Relaxed crystal structures

KCdAs (P4/nmm), relaxed in r2SCAN+rVV10:
{"group": "P4/nmm", "origin": 2, "cell": {"a": 4.538, "c": 7.852}, "sites": [["K", "2c", 0.25, 0.25, 0.3506], ["Cd", "2a", 0.75, 0.25, 0], ["As", "2c", 0.25, 0.25, 0.7919]]}

Li2Ba4Cd3As6 (Cmcm), relaxed in r2SCAN+rVV10:
{"group": "Cmcm", "cell": {"a": 4.599, "b": 20.322, "c": 17.131}, "sites": [["Li", "4c", 0, 0.0639, 0.25], ["Li", "4c", 0, 0.3505, 0.25], ["Ba", "8f", 0, 0.3268, 0.5696], ["Ba", "8f", 0, 0.4836, 0.1217], ["Cd", "4c", 0, 0.2041, 0.25], ["Cd", "8f", 0, 0.1488, 0.6235], ["As", "4c", 0, 0.6201, 0.25], ["As", "4c", 0, 0.9319, 0.25], ["As", "8f", 0, 0.0606, 0.0129], ["As", "8f", 0, 0.2809, 0.1177]]}

Ba2CdAs2 (Ibam), relaxed in r2SCAN+rVV10:
{"group": "Ibam", "cell": {"a": 13.539, "b": 7.106, "c": 6.716}, "sites": [["Ba", "8j", 0.3595, 0.1866, 0], ["Cd", "4a", 0, 0, 0.25], ["As", "8j", 0.1133, 0.2177, 0]]}
